Relaxed point defects in CaSr2PtSbTe2 (P63/mmc)

Each is one defect in a periodic cell, named by the atoms that it adds and removes. Nearby atoms may have rearranged, and its site needn't be the most stable one. Unless it was free, the lattice is the bulk crystal's, which may come from another functional.

One Ca vacancy (Ca13Pt14Sb14Sr28Te28), relaxed in r2SCAN:
97
Lattice="-9.0766 -7.8606 0 -2.2692 11.7909 0 4.5383 -7.8606 -24.6929" pbc="T T T"
Ca -2.302 -11.854 -24.69
Ca 0.071 -7.858 -24.69
Ca -4.577 -7.8 -24.69
Te -2.269 -9.171 -22.905
Te 0.002 -5.229 -22.875
Te -2.26 -1.318 -22.875
Te 2.258 -1.314 -22.875
Te -4.537 -13.045 -22.821
Te -4.491 -5.269 -22.821
Te -0.049 2.593 -22.821
Sr -4.53 -10.454 -20.903
Sr -2.25 -6.571 -20.903
Sr 2.299 -6.568 -20.95
Sr -4.568 -2.637 -20.95
Sr 0 -2.62 -20.898
Sr -2.296 1.303 -20.903
Sr 2.27 1.344 -20.95
Pt -2.269 -9.171 -18.499
Sb -4.541 -7.858 -18.521
Sb 0.003 -7.859 -18.521
Pt -4.537 -5.239 -18.489
Pt -0.002 -5.238 -18.507
Sb -6.808 -3.93 -18.535
Sb -2.271 -3.928 -18.538
Sb 2.268 -3.933 -18.538
Pt -6.81 -1.31 -18.489
Pt -2.266 -1.31 -18.507
Pt 2.268 -1.313 -18.507
Sb -4.539 -0.004 -18.521
Sb 0.003 0.001 -18.538
Pt 0.001 2.618 -18.489
Sr -4.541 -10.484 -16.203
Sr -6.81 -6.547 -16.204
Sr -2.271 -6.546 -16.203
Sr -4.54 -2.624 -16.204
Sr 0 -2.62 -16.207
Sr -2.265 1.31 -16.203
Sr 0.004 5.241 -16.204
Te -6.808 -9.171 -14.171
Te -4.539 -5.241 -14.166
Te 0.001 -5.24 -14.17
Te -6.807 -1.311 -14.166
Te -2.27 -1.312 -14.17
Te -4.538 2.62 -14.17
Te 0 2.622 -14.167
Ca -4.538 -7.862 -12.346
Ca -6.807 -3.93 -12.344
Ca -2.27 -3.931 -12.346
Ca 2.269 -3.93 -12.346
Ca -4.538 0 -12.347
Ca 0 0 -12.349
Ca -2.269 3.932 -12.346
Te -6.808 -6.552 -10.526
Te -2.269 -6.551 -10.523
Te -4.538 -2.619 -10.522
Te -0.001 -2.62 -10.527
Te -6.808 1.309 -10.523
Te -2.268 1.311 -10.527
Te 0.001 5.24 -10.522
Sr -6.812 -9.171 -8.488
Sr -4.543 -5.24 -8.49
Sr -6.807 -1.31 -8.486
Sr -2.267 -1.306 -8.488
Sr -4.537 2.616 -8.49
Sr 0.003 2.617 -8.489
Sr -2.267 6.554 -8.49
Pt -6.809 -6.549 -6.204
Sb -6.81 -3.931 -6.155
Sb -2.269 -3.926 -6.172
Pt -9.076 -2.617 -6.186
Pt -4.541 -2.621 -6.186
Pt 0.002 -2.62 -6.204
Sb -9.076 0.003 -6.155
Sb -4.536 -0.002 -6.155
Sb 0 0 -6.158
Pt -6.806 1.308 -6.186
Pt -2.27 1.308 -6.204
Sb -6.811 3.929 -6.172
Sb -2.266 3.928 -6.172
Pt -4.538 5.241 -6.194
Sr -4.511 -5.234 -3.79
Sr -6.808 -1.31 -3.795
Sr -4.558 2.641 -3.79
Sr -2.277 6.523 -3.79
Sr -9.077 -5.274 -3.743
Sr -2.239 -1.293 -3.743
Sr -9.106 2.638 -3.743
Te -6.759 -6.524 -1.872
Te -2.317 1.339 -1.872
Te -2.271 9.115 -1.872
Te -9.066 -2.616 -1.818
Te -4.548 -2.613 -1.818
Te -6.809 1.298 -1.818
Te -4.538 5.24 -1.788
Ca -6.879 3.927 -0.003
Ca -2.231 3.87 -0.003
Ca -4.505 7.924 -0.003
